Relaxed structures from a DFT study of C on Cl's site in free-standing monolayer ZrNCl (β)

They can include metastable forms and reference structures, such as a clean host or a free molecule. Learned potentials proposed many of the starting structures, and made any amorphous part.

A slab (CCl53N54Zr54, charge +2, net moment 1 μB), relaxed in r2SCAN+rVV10:
162
Lattice="16.2167 9.3627 0 -16.2167 9.3627 0 0 0 22" pbc="T T F"
Cl -3.551 2.076 7.915
Cl -0.029 2.097 7.854
Cl 3.603 2.083 7.85
Cl 1.805 5.123 7.928
Cl -9.033 5.243 7.891
Cl -5.396 5.196 7.889
Cl -1.771 5.158 7.915
Cl 5.395 5.173 7.881
Cl -7.255 8.323 7.891
Cl -3.608 8.292 7.876
Cl 0.006 8.287 7.877
Cl 3.606 8.321 7.861
Cl 7.222 8.328 7.858
Cl 10.845 8.335 7.877
Cl -9.061 11.425 7.904
Cl -5.428 11.422 7.865
Cl -1.799 11.428 7.858
Cl 1.808 11.454 7.864
Cl 5.413 11.474 7.865
Cl 9.034 11.463 7.876
Cl -7.213 14.554 7.864
Cl -3.601 14.563 7.86
Cl 0.019 14.588 7.881
Cl 3.594 14.618 7.904
Cl -1.733 17.721 7.928
Cl 1.799 17.685 7.85
Cl -10.927 8.389 7.961
Zr 1.769 1.059 9.464
Zr 5.426 7.306 9.641
Zr -3.615 10.382 9.648
Zr 3.614 10.414 9.646
Zr 7.22 10.423 9.648
Zr -5.41 13.51 9.646
Zr -1.812 13.495 9.642
Zr -7.204 4.171 9.672
Zr -3.595 4.156 9.686
Zr 0.021 4.156 9.733
Zr 3.636 4.182 9.688
Zr -12.642 7.315 9.742
Zr -9.026 7.292 9.695
Zr -5.412 7.274 9.672
Zr -1.801 7.272 9.672
Zr 1.81 7.295 9.669
Zr 9.015 7.285 9.651
Zr -10.854 10.412 9.742
Zr -7.225 10.395 9.668
Zr 0 10.397 9.651
Zr 10.82 10.408 9.672
Zr 14.429 10.387 9.733
Zr -8.999 13.522 9.662
Zr 1.809 13.516 9.662
Zr 5.404 13.544 9.668
Zr -3.611 16.631 9.669
Zr -0.002 16.607 9.688
N -5.39 3.127 10.142
N -3.601 6.225 10.142
N 7.213 6.239 10.113
N -7.222 6.25 10.14
N 3.62 6.267 10.116
N -5.422 9.349 10.122
N -1.802 9.349 10.117
N 1.809 9.37 10.113
N 5.419 9.385 10.103
N 9.021 9.37 10.117
N -7.215 12.473 10.12
N -3.616 12.461 10.103
N 0.006 12.48 10.113
N 3.609 12.495 10.12
N 7.212 12.505 10.122
N -5.408 15.595 10.113
N -1.816 15.578 10.116
N 1.837 3.022 10.244
N -1.762 3.098 10.188
N 0.011 6.225 10.152
N -10.845 6.272 10.159
N -16.114 9.382 10.244
N -9.052 9.377 10.159
N 12.633 9.362 10.152
N -10.817 12.47 10.16
N 1.811 15.616 10.16
N -12.807 9.474 10.295
N -7.195 4.163 11.841
N 3.691 4.266 11.848
N -5.401 7.271 11.841
N -1.804 7.281 11.844
N 1.812 7.302 11.837
N 5.44 7.322 11.814
N 9.014 7.287 11.82
N -7.213 10.394 11.836
N -3.612 10.382 11.819
N -0.002 10.396 11.82
N 3.613 10.412 11.817
N 7.221 10.421 11.819
N 10.811 10.405 11.844
N -8.997 13.529 11.834
N -5.409 13.511 11.817
N -1.82 13.475 11.814
N 1.804 13.511 11.834
N 5.411 13.534 11.836
N -0.047 16.517 11.848
N -3.616 16.626 11.837
N -3.576 4.145 11.856
N 0.025 4.188 11.911
N -12.609 7.322 11.897
N -9.013 7.284 11.861
N -10.844 10.38 11.897
N 14.404 10.368 11.911
Zr -5.407 3.121 12.308
Zr -1.812 3.127 12.316
Zr 5.452 3.147 12.33
Zr -7.203 6.239 12.309
Zr -3.604 6.243 12.308
Zr -0.004 6.298 12.321
Zr 3.657 6.34 12.296
Zr 7.225 6.257 12.285
Zr 12.562 9.338 12.321
Zr -8.997 9.358 12.322
Zr -5.409 9.352 12.293
Zr -1.808 9.367 12.288
Zr 1.81 9.385 12.284
Zr 5.425 9.396 12.279
Zr 9.003 9.366 12.288
Zr -7.197 12.477 12.291
Zr -3.622 12.45 12.279
Zr -0.004 12.461 12.285
Zr 3.615 12.478 12.291
Zr 7.216 12.492 12.293
Zr -1.86 15.509 12.296
Zr -5.42 15.587 12.284
Zr 1.802 15.551 12.33
Zr 5.416 15.596 12.322
Zr 1.903 3.4 12.372
Zr -12.586 9.347 12.421
Zr -0.191 18.498 12.371
N 1.568 1.176 12.518
C 0.742 1.652 13.321
Cl -3.569 2.071 14.115
Cl 3.704 2.19 14.149
Cl -9.004 5.198 14.099
Cl -5.392 5.193 14.094
Cl -1.777 5.176 14.115
Cl 1.842 5.305 14.15
Cl 5.445 5.253 14.095
Cl -10.816 8.325 14.141
Cl -7.202 8.32 14.099
Cl -3.601 8.317 14.088
Cl 0.002 8.343 14.092
Cl 7.219 8.339 14.075
Cl 10.795 8.31 14.092
Cl 3.629 8.362 14.084
Cl -5.406 11.432 14.08
Cl -1.81 11.425 14.075
Cl 1.805 11.438 14.078
Cl 9.016 11.444 14.088
Cl -8.991 11.451 14.097
Cl 5.415 11.45 14.08
Cl -3.625 14.523 14.084
Cl -0.024 14.505 14.095
Cl 3.606 14.545 14.097
Cl -7.201 14.564 14.077
Cl 1.757 17.545 14.149
Cl -1.871 17.598 14.149

A slab (CCl53N54Zr54, net moment 1 μB), relaxed in r2SCAN+rVV10:
162
Lattice="16.2167 9.3627 0 -16.2167 9.3627 0 0 0 22" pbc="T T F"
Cl -3.585 2.079 7.884
Cl 0.023 2.068 7.919
Cl 3.564 2.064 7.938
Cl -9.015 5.224 7.882
Cl -5.398 5.197 7.88
Cl -1.791 5.186 7.884
Cl 1.807 5.198 7.886
Cl 5.402 5.187 7.873
Cl -7.23 8.317 7.882
Cl -3.61 8.308 7.868
Cl 0 8.332 7.859
Cl 3.609 8.341 7.854
Cl 7.209 8.327 7.856
Cl 10.802 8.318 7.859
Cl -14.42 8.365 7.938
Cl -10.872 8.358 7.932
Cl -9.035 11.427 7.89
Cl -5.422 11.424 7.863
Cl -1.805 11.44 7.856
Cl 1.809 11.46 7.861
Cl 5.414 11.467 7.863
Cl 9.019 11.456 7.867
Cl -7.219 14.55 7.861
Cl -3.617 14.55 7.854
Cl 0.01 14.575 7.873
Cl 3.605 14.595 7.889
Cl -1.797 17.683 7.886
Zr -7.199 4.168 9.682
Zr -3.587 4.152 9.691
Zr 0.01 4.193 9.694
Zr 3.628 4.183 9.695
Zr -12.631 7.308 9.737
Zr -9.019 7.288 9.699
Zr -5.407 7.272 9.682
Zr -1.805 7.291 9.671
Zr 1.81 7.308 9.667
Zr 5.416 7.3 9.658
Zr 9.003 7.279 9.663
Zr -10.843 10.406 9.737
Zr -7.222 10.391 9.68
Zr -3.615 10.393 9.664
Zr 0 10.411 9.663
Zr 3.611 10.42 9.661
Zr 7.21 10.418 9.664
Zr 10.802 10.401 9.671
Zr 14.393 10.379 9.693
Zr -9.009 13.515 9.677
Zr -5.416 13.509 9.661
Zr -1.812 13.506 9.658
Zr 1.81 13.528 9.677
Zr 5.409 13.542 9.68
Zr -3.622 16.625 9.667
Zr -0.007 16.613 9.695
Zr 1.758 1.066 9.77
N -5.391 3.123 10.136
N -7.21 6.244 10.14
N -3.598 6.228 10.136
N 7.206 6.238 10.119
N 0.003 6.279 10.126
N 3.614 6.277 10.115
N -5.414 9.349 10.128
N 12.582 9.341 10.126
N -1.805 9.368 10.12
N 1.807 9.386 10.116
N 5.412 9.382 10.114
N 9.003 9.363 10.12
N -10.805 12.475 10.149
N -7.213 12.47 10.126
N -3.617 12.469 10.114
N 0.003 12.487 10.119
N 3.613 12.496 10.126
N 7.216 12.498 10.128
N -5.423 15.588 10.116
N -1.827 15.578 10.115
N 1.813 15.605 10.149
N -1.763 3.098 10.153
N 1.8 3.149 10.177
N -10.82 6.256 10.153
N -9.026 9.364 10.153
N 16.191 9.351 10.177
N -12.689 9.407 10.253
N -7.192 4.16 11.849
N 3.702 4.248 11.849
N -5.397 7.27 11.849
N -1.816 7.298 11.844
N 1.815 7.312 11.837
N 5.432 7.314 11.828
N 9.007 7.284 11.832
N -7.205 10.395 11.848
N -3.613 10.392 11.834
N -0.003 10.404 11.832
N 3.612 10.413 11.832
N 7.212 10.417 11.834
N 10.79 10.407 11.844
N -8.994 13.529 11.846
N -5.41 13.512 11.832
N -1.816 13.485 11.829
N 1.805 13.509 11.846
N 5.414 13.526 11.847
N -0.026 16.516 11.848
N -3.623 16.619 11.837
N -3.569 4.141 11.851
N -0.018 4.252 11.871
N -12.604 7.281 11.891
N -9.004 7.279 11.865
N -10.806 10.396 11.891
N 14.327 10.374 11.871
N 1.729 1.083 12.101
Zr -5.391 3.12 12.303
Zr -1.76 3.097 12.281
Zr 5.424 3.136 12.328
Zr 1.818 3.326 12.332
Zr -10.808 6.239 12.321
Zr -7.201 6.238 12.308
Zr -3.595 6.23 12.303
Zr 7.214 6.246 12.291
Zr -0.006 6.308 12.304
Zr 3.642 6.299 12.293
Zr 12.552 9.336 12.304
Zr -9.005 9.362 12.321
Zr -5.407 9.351 12.299
Zr -1.809 9.374 12.293
Zr 1.809 9.383 12.288
Zr 5.415 9.384 12.288
Zr 8.996 9.363 12.293
Zr -7.205 12.476 12.299
Zr -3.618 12.465 12.289
Zr 0 12.476 12.291
Zr 3.611 12.486 12.299
Zr 7.217 12.491 12.298
Zr -1.832 15.543 12.293
Zr -5.419 15.589 12.288
Zr 1.799 15.581 12.328
Zr -0.17 18.61 12.332
Zr -12.603 9.357 12.403
C 0.848 1.591 13.101
Cl -3.579 2.073 14.119
Cl 3.687 2.138 14.145
Cl -8.996 5.192 14.114
Cl -5.388 5.191 14.105
Cl -1.783 5.183 14.119
Cl 1.816 5.279 14.129
Cl 5.444 5.25 14.12
Cl -10.797 8.314 14.146
Cl -7.193 8.316 14.114
Cl -3.601 8.319 14.104
Cl -0.002 8.349 14.106
Cl 7.214 8.337 14.096
Cl 10.787 8.31 14.106
Cl 3.62 8.352 14.1
Cl -5.401 11.435 14.101
Cl -1.81 11.43 14.096
Cl 1.804 11.435 14.099
Cl 5.415 11.444 14.101
Cl 9.014 11.443 14.104
Cl -8.976 11.452 14.119
Cl -3.621 14.535 14.1
Cl -0.023 14.506 14.12
Cl 3.614 14.531 14.119
Cl -7.199 14.567 14.099
Cl -1.861 17.633 14.129
Cl 1.795 17.584 14.145

A slab (CCl53N54Zr54, charge +1), relaxed in r2SCAN+rVV10:
162
Lattice="16.2167 9.3627 0 -16.2167 9.3627 0 0 0 22" pbc="T T F"
Cl -3.571 2.076 7.887
Cl -0.005 2.084 7.858
Cl 3.583 2.07 7.868
Cl -9.026 5.233 7.876
Cl -5.4 5.199 7.873
Cl -1.781 5.176 7.887
Cl 1.808 5.163 7.897
Cl 5.4 5.181 7.87
Cl -14.416 8.346 7.868
Cl -7.243 8.322 7.876
Cl -3.608 8.302 7.864
Cl 0.004 8.305 7.864
Cl 3.608 8.328 7.852
Cl 7.218 8.327 7.852
Cl 10.828 8.328 7.864
Cl -10.901 8.374 7.933
Cl -9.046 11.427 7.885
Cl -5.422 11.425 7.857
Cl -1.801 11.432 7.852
Cl 1.808 11.453 7.856
Cl 5.413 11.467 7.857
Cl 9.025 11.458 7.864
Cl -7.212 14.554 7.856
Cl -3.606 14.558 7.852
Cl 0.015 14.58 7.869
Cl 3.6 14.604 7.885
Cl -1.766 17.699 7.897
Zr 1.76 1.064 9.569
Zr 5.421 7.3 9.644
Zr -3.613 10.388 9.649
Zr 3.612 10.413 9.647
Zr 7.216 10.419 9.649
Zr -5.41 13.512 9.647
Zr -1.81 13.502 9.644
Zr -7.205 4.17 9.665
Zr -3.595 4.157 9.67
Zr 0.017 4.168 9.703
Zr 3.632 4.179 9.681
Zr -12.638 7.314 9.724
Zr -9.024 7.291 9.685
Zr -5.411 7.276 9.665
Zr -1.801 7.278 9.664
Zr 1.81 7.295 9.662
Zr 9.012 7.282 9.651
Zr -10.851 10.409 9.724
Zr -7.224 10.395 9.664
Zr 0.001 10.401 9.651
Zr 10.815 10.405 9.664
Zr 14.417 10.386 9.702
Zr -9.003 13.519 9.66
Zr 1.81 13.521 9.66
Zr 5.404 13.542 9.664
Zr -3.611 16.631 9.662
Zr -0.001 16.611 9.681
N -5.394 3.125 10.127
N -7.218 6.248 10.129
N -3.602 6.23 10.127
N 0.008 6.241 10.134
N 7.212 6.238 10.109
N -10.836 6.266 10.144
N 3.617 6.268 10.109
N -9.042 9.372 10.144
N -5.419 9.351 10.115
N -1.803 9.355 10.111
N 1.809 9.373 10.109
N 5.417 9.381 10.102
N 9.015 9.367 10.111
N 12.618 9.357 10.133
N -10.809 12.468 10.141
N -7.212 12.473 10.114
N -3.614 12.465 10.102
N 0.005 12.482 10.109
N 3.61 12.493 10.114
N 7.211 12.501 10.115
N -5.411 15.594 10.108
N -1.818 15.58 10.109
N 1.817 15.61 10.141
N -1.772 3.104 10.15
N 1.821 3.079 10.182
N -16.171 9.367 10.181
N -12.76 9.448 10.254
N -3.582 4.149 11.839
N -7.197 4.163 11.833
N 3.705 4.251 11.84
N -5.402 7.272 11.833
N -1.806 7.283 11.835
N 1.81 7.299 11.83
N 5.435 7.315 11.815
N 9.013 7.286 11.819
N -7.212 10.395 11.831
N -3.612 10.387 11.818
N -0.001 10.398 11.819
N 3.612 10.411 11.816
N 7.218 10.418 11.818
N 10.808 10.406 11.835
N -8.998 13.527 11.829
N -5.408 13.513 11.816
N -1.815 13.483 11.814
N 1.805 13.513 11.829
N 5.41 13.532 11.831
N -0.027 16.513 11.84
N -3.614 16.629 11.83
N 0.002 4.191 11.879
N -12.605 7.317 11.878
N -9.012 7.284 11.851
N -10.837 10.379 11.878
N 14.39 10.387 11.879
N 1.615 1.148 12.27
Zr -5.404 3.121 12.293
Zr -1.805 3.123 12.285
Zr 5.436 3.137 12.318
Zr 1.872 3.341 12.35
Zr -10.808 6.241 12.308
Zr -7.205 6.241 12.297
Zr -3.602 6.241 12.293
Zr -0.003 6.286 12.304
Zr 3.649 6.311 12.289
Zr 7.22 6.25 12.28
Zr 12.573 9.343 12.304
Zr -9.007 9.361 12.308
Zr -5.41 9.354 12.285
Zr -1.807 9.367 12.282
Zr 1.809 9.378 12.278
Zr 5.42 9.388 12.276
Zr 9.004 9.365 12.282
Zr -7.201 12.477 12.285
Zr -3.618 12.459 12.276
Zr -0.001 12.469 12.28
Zr 3.612 12.482 12.285
Zr 7.213 12.492 12.285
Zr -1.839 15.531 12.289
Zr -5.415 15.591 12.278
Zr 1.803 15.571 12.318
Zr -0.155 18.555 12.349
Zr -12.616 9.364 12.393
C 0.811 1.613 13.198
Cl -3.574 2.077 14.104
Cl 3.694 2.15 14.148
Cl -9.003 5.199 14.094
Cl -5.393 5.194 14.087
Cl -1.784 5.178 14.104
Cl 5.447 5.247 14.1
Cl 1.828 5.285 14.131
Cl -10.818 8.327 14.123
Cl -7.202 8.318 14.094
Cl -3.603 8.316 14.084
Cl 0 8.337 14.087
Cl 7.219 8.338 14.077
Cl 10.798 8.315 14.087
Cl 3.624 8.353 14.083
Cl -8.989 11.448 14.095
Cl -5.405 11.433 14.08
Cl -1.809 11.426 14.077
Cl 1.806 11.436 14.078
Cl 5.415 11.448 14.08
Cl 9.016 11.446 14.084
Cl -3.62 14.532 14.082
Cl -0.018 14.506 14.099
Cl 3.61 14.544 14.095
Cl -7.199 14.565 14.078
Cl -1.861 17.621 14.13
Cl 1.787 17.572 14.148

A slab (CCl53N54Zr54, charge -1), relaxed in r2SCAN+rVV10:
162
Lattice="16.2167 9.3627 0 -16.2167 9.3627 0 0 0 22" pbc="T T F"
Cl 10.776 8.302 7.845
Cl 0 8.364 7.844
Cl 3.622 8.368 7.842
Cl -3.634 14.526 7.842
Cl -3.573 2.078 7.903
Cl 0.028 2.064 7.924
Cl 3.574 2.071 7.935
Cl -9.005 5.23 7.9
Cl -5.387 5.191 7.912
Cl -1.784 5.177 7.903
Cl 1.816 5.227 7.868
Cl 5.418 5.198 7.857
Cl -7.23 8.305 7.9
Cl -3.614 8.297 7.878
Cl 7.21 8.335 7.851
Cl -14.422 8.353 7.935
Cl -10.868 8.355 7.94
Cl -9.029 11.412 7.891
Cl -5.427 11.401 7.866
Cl -1.811 11.435 7.851
Cl 1.821 11.475 7.854
Cl 5.431 11.483 7.866
Cl 9.026 11.465 7.878
Cl -7.225 14.532 7.854
Cl 0.009 14.556 7.857
Cl 3.621 14.597 7.891
Cl -1.817 17.661 7.869
Zr -7.173 4.167 9.715
Zr 0.031 4.212 9.695
Zr 3.647 4.2 9.686
Zr -5.393 7.25 9.715
Zr -12.64 7.323 9.75
Zr -9.019 7.288 9.725
Zr -1.802 7.298 9.683
Zr 1.818 7.333 9.66
Zr 5.424 7.311 9.658
Zr 8.997 7.275 9.667
Zr -10.86 10.406 9.75
Zr -7.228 10.373 9.7
Zr -3.622 10.382 9.678
Zr 0 10.417 9.667
Zr 3.622 10.436 9.665
Zr 7.217 10.43 9.678
Zr 10.798 10.395 9.684
Zr 14.387 10.351 9.695
Zr -9.006 13.508 9.679
Zr -5.425 13.492 9.665
Zr -1.818 13.494 9.658
Zr 1.818 13.529 9.679
Zr 5.421 13.557 9.7
Zr -3.64 16.606 9.66
Zr -0.012 16.589 9.686
Zr 1.72 1.087 9.798
Zr -3.539 4.124 9.766
N 7.205 6.234 10.117
N 0.012 6.327 10.109
N 3.624 6.303 10.101
N -5.417 9.331 10.147
N 12.546 9.31 10.109
N -1.806 9.38 10.126
N 1.816 9.412 10.111
N 5.42 9.394 10.117
N 8.993 9.358 10.126
N -10.794 12.475 10.143
N -7.216 12.452 10.132
N -3.624 12.456 10.117
N 0.006 12.49 10.117
N 3.627 12.507 10.132
N 7.23 12.51 10.147
N -5.442 15.568 10.111
N -1.845 15.557 10.102
N 1.818 15.594 10.143
N -5.368 3.113 10.16
N -1.694 3.059 10.178
N 1.836 3.185 10.159
N -7.209 6.243 10.167
N -3.578 6.213 10.16
N -10.826 6.268 10.171
N -12.708 9.418 10.247
N -9.039 9.362 10.17
N -0.039 18.664 10.159
N 3.733 4.278 11.833
N 0.03 4.352 11.845
N 1.839 7.342 11.831
N 5.446 7.329 11.829
N 9.004 7.28 11.838
N 14.265 10.282 11.845
N -3.621 10.384 11.849
N 0 10.409 11.838
N 3.622 10.426 11.838
N 7.216 10.428 11.849
N -8.987 13.527 11.85
N -5.416 13.497 11.838
N -1.822 13.466 11.829
N 1.811 13.503 11.849
N -0.036 16.475 11.833
N -3.637 16.583 11.831
N -3.52 4.113 11.884
N -7.168 4.156 11.878
N -9.006 7.28 11.891
N -5.381 7.25 11.878
N -1.814 7.313 11.859
N -10.826 10.415 11.903
N -7.212 10.38 11.866
N 10.778 10.399 11.859
N 5.423 13.539 11.866
N 3.586 16.652 11.904
N 1.706 1.096 12.09
Zr -1.521 2.959 12.322
Zr -5.335 3.115 12.323
Zr 5.421 3.145 12.325
Zr 1.81 3.366 12.31
Zr -7.191 6.233 12.332
Zr -3.564 6.184 12.323
Zr 7.215 6.244 12.291
Zr -10.823 6.258 12.334
Zr 3.654 6.315 12.284
Zr 0.01 6.353 12.303
Zr -5.408 9.331 12.316
Zr 12.521 9.299 12.303
Zr -9.029 9.365 12.334
Zr -1.809 9.376 12.303
Zr 1.818 9.4 12.288
Zr 5.422 9.395 12.294
Zr 8.995 9.363 12.303
Zr -7.21 12.463 12.306
Zr -3.623 12.454 12.294
Zr 0.002 12.477 12.291
Zr 3.62 12.496 12.306
Zr 7.234 12.501 12.316
Zr -1.84 15.525 12.284
Zr -5.43 15.572 12.288
Zr 1.789 15.58 12.325
Zr -0.209 18.597 12.31
Zr -12.671 9.396 12.403
C 0.587 1.742 12.817
Cl 3.617 2.167 14.147
Cl -8.995 5.197 14.139
Cl -5.366 5.179 14.139
Cl -1.717 5.158 14.128
Cl 1.851 5.309 14.128
Cl 5.452 5.26 14.13
Cl -7.196 8.312 14.139
Cl -3.59 8.316 14.128
Cl 7.215 8.337 14.11
Cl 10.774 8.283 14.126
Cl 0.016 8.375 14.126
Cl 3.634 8.367 14.109
Cl -5.406 11.427 14.119
Cl -1.811 11.43 14.11
Cl 1.811 11.442 14.112
Cl 9.022 11.435 14.128
Cl 12.693 11.392 14.128
Cl -8.989 11.455 14.137
Cl 5.419 11.452 14.119
Cl -3.627 14.516 14.109
Cl -0.027 14.495 14.13
Cl 3.604 14.542 14.137
Cl -7.201 14.557 14.112
Cl -1.871 17.589 14.128
Cl 1.733 17.632 14.146
Cl -10.829 8.333 14.158

A slab (CCl53N54Zr54, charge -1, net moment 2 μB), relaxed in r2SCAN+rVV10:
162
Lattice="16.2167 9.3627 0 -16.2167 9.3627 0 0 0 22" pbc="T T F"
Cl 3.609 8.342 7.847
Cl 7.209 8.328 7.848
Cl -1.806 11.439 7.848
Cl -3.618 14.55 7.846
Cl -3.588 2.081 7.872
Cl 0.02 2.069 7.906
Cl 3.565 2.065 7.926
Cl -9.019 5.227 7.874
Cl -5.402 5.2 7.874
Cl -1.794 5.188 7.873
Cl 1.806 5.199 7.875
Cl 5.403 5.188 7.866
Cl -7.234 8.318 7.875
Cl -3.613 8.309 7.859
Cl -0.002 8.334 7.852
Cl 10.801 8.319 7.852
Cl -14.42 8.364 7.925
Cl -10.876 8.36 7.927
Cl -9.037 11.427 7.882
Cl -5.424 11.424 7.858
Cl 1.808 11.461 7.853
Cl 5.413 11.469 7.858
Cl 9.016 11.458 7.86
Cl -7.219 14.55 7.853
Cl 0.01 14.574 7.866
Cl 3.604 14.597 7.882
Cl -1.798 17.682 7.875
Zr -7.203 4.169 9.687
Zr -3.586 4.15 9.695
Zr 0.01 4.195 9.693
Zr 3.625 4.184 9.697
Zr -12.637 7.31 9.741
Zr -9.02 7.287 9.705
Zr -5.408 7.275 9.687
Zr -1.81 7.29 9.675
Zr 1.811 7.305 9.671
Zr 5.418 7.304 9.664
Zr 9 7.28 9.668
Zr -10.845 10.41 9.74
Zr -7.227 10.391 9.686
Zr -3.615 10.391 9.669
Zr -0.001 10.412 9.668
Zr 3.607 10.42 9.667
Zr 7.211 10.418 9.669
Zr 10.802 10.406 9.675
Zr 14.39 10.379 9.693
Zr -9.007 13.515 9.681
Zr -5.417 13.512 9.666
Zr -1.816 13.504 9.663
Zr 1.81 13.525 9.681
Zr 5.408 13.547 9.686
Zr -3.62 16.625 9.671
Zr -0.008 16.615 9.696
Zr 1.755 1.066 9.765
N -5.394 3.131 10.132
N -1.759 3.098 10.146
N -7.208 6.244 10.138
N -3.605 6.224 10.132
N 7.202 6.234 10.116
N 10.793 6.233 10.112
N 0 6.284 10.12
N 3.621 6.276 10.11
N 12.578 9.339 10.12
N -5.418 9.356 10.125
N -1.801 9.366 10.116
N 1.802 9.381 10.112
N 5.409 9.389 10.111
N 9.009 9.363 10.116
N -10.808 12.48 10.145
N -7.209 12.468 10.124
N -3.623 12.464 10.111
N 0.002 12.493 10.116
N 3.618 12.496 10.124
N 7.209 12.496 10.126
N -1.821 15.574 10.11
N 1.807 15.602 10.145
N 1.796 3.144 10.17
N -10.826 6.266 10.152
N -9.036 9.362 10.151
N 16.191 9.356 10.169
N -12.693 9.411 10.25
N 7.217 4.17 11.849
N -1.811 7.299 11.847
N 1.809 7.314 11.839
N 5.429 7.309 11.833
N 9.013 7.287 11.835
N -3.62 10.395 11.838
N -0.005 10.397 11.835
N 3.615 10.415 11.836
N 7.208 10.423 11.838
N 10.79 10.404 11.847
N -5.412 13.508 11.836
N -1.813 13.489 11.833
N 1.8 13.514 11.849
N -3.626 16.625 11.838
N -3.572 4.144 11.854
N -7.188 4.163 11.853
N -0.018 4.245 11.866
N 3.7 4.247 11.85
N -12.606 7.288 11.894
N -9.012 7.285 11.87
N -5.399 7.264 11.853
N -10.813 10.394 11.894
N -7.203 10.396 11.852
N 14.333 10.377 11.866
N 5.411 13.524 11.852
N -0.028 16.518 11.85
N 1.714 1.091 12.109
Zr -5.39 3.118 12.297
Zr -1.76 3.096 12.276
Zr 5.424 3.136 12.324
Zr 1.816 3.32 12.324
Zr -10.811 6.24 12.317
Zr -7.206 6.24 12.304
Zr -3.594 6.231 12.297
Zr 7.216 6.25 12.287
Zr -0.006 6.304 12.298
Zr 3.638 6.297 12.288
Zr -5.409 9.349 12.294
Zr 12.556 9.338 12.298
Zr -9.007 9.365 12.317
Zr -1.812 9.374 12.288
Zr 1.809 9.384 12.283
Zr 5.415 9.383 12.284
Zr 8.994 9.365 12.288
Zr -7.209 12.477 12.295
Zr -3.617 12.466 12.284
Zr -0.001 12.473 12.287
Zr 3.608 12.487 12.295
Zr 7.217 12.495 12.294
Zr -1.834 15.546 12.287
Zr -5.419 15.588 12.283
Zr 1.797 15.583 12.325
Zr -0.164 18.614 12.324
Zr -12.612 9.362 12.4
C 0.833 1.6 13.121
Cl -3.573 2.072 14.126
Cl -8.999 5.195 14.123
Cl -5.387 5.191 14.111
Cl -1.778 5.18 14.126
Cl 5.442 5.25 14.125
Cl 9.017 5.205 14.106
Cl 1.814 5.275 14.136
Cl -7.196 8.316 14.122
Cl -3.602 8.318 14.112
Cl -0.002 8.347 14.11
Cl 7.215 8.338 14.104
Cl 10.789 8.312 14.11
Cl 3.619 8.35 14.106
Cl -5.403 11.436 14.107
Cl -1.811 11.43 14.104
Cl 1.803 11.435 14.107
Cl 5.414 11.445 14.107
Cl 9.015 11.444 14.111
Cl -8.979 11.453 14.127
Cl -3.62 14.538 14.107
Cl -0.024 14.509 14.125
Cl 3.61 14.534 14.126
Cl -1.859 17.639 14.135
Cl 3.688 2.139 14.154
Cl -10.803 8.318 14.152
Cl 1.792 17.584 14.154
